Relaxed surfaces of BaMo4P2O16 (I-42m)

Miller indices refer to the conventional cell with roughly a = 7.5 Å, c = 11.2 Å. A slab's termination, or an adsorbate's site, needn't be the most stable one. Unless it was free, the lattice is the bulk crystal's, which may come from another functional.

A (001) slab (2 Ba, 8 Mo, 32 O and 4 P atoms), relaxed in r2SCAN+U:
46
Lattice="7.483 0 0 0 7.483 0 0 0 27.6965" pbc="T T F"
O 1.145 1.145 7.848
O 6.338 6.338 7.848
Mo 0.921 0.921 9.476
Mo 6.562 6.562 9.476
O 6.508 0.975 9.958
O 0.975 6.508 9.958
O 2.908 0.964 10.112
O 0.964 2.908 10.112
O 6.519 4.575 10.112
O 4.575 6.519 10.112
P 3.742 0 10.972
P 0 3.742 10.972
Ba 3.742 3.742 11.234
O 4.603 0.931 11.861
O 0.963 0.963 11.936
O 6.552 2.88 11.861
O 0.931 4.603 11.861
O 6.52 6.52 11.936
O 2.88 6.552 11.861
Mo 6.574 0.909 12.427
Mo 0.909 6.574 12.427
O 2.688 2.688 13.588
O 4.796 4.796 13.588
O 6.429 1.054 14.108
O 1.054 6.429 14.108
Mo 2.832 2.832 15.27
Mo 4.651 4.651 15.27
O 2.811 0.861 15.835
O 0.861 2.811 15.835
O 4.705 2.778 15.76
O 2.778 4.705 15.76
O 6.622 4.672 15.835
O 4.672 6.622 15.835
Ba 0 0 16.462
P 3.742 0 16.724
P 0 3.742 16.724
O 4.705 0.833 17.584
O 6.65 2.778 17.584
O 0.833 4.705 17.584
O 2.778 6.65 17.584
O 2.767 2.767 17.739
O 4.716 4.716 17.739
Mo 4.663 2.82 18.22
Mo 2.82 4.663 18.22
O 4.887 2.596 19.849
O 2.596 4.887 19.849
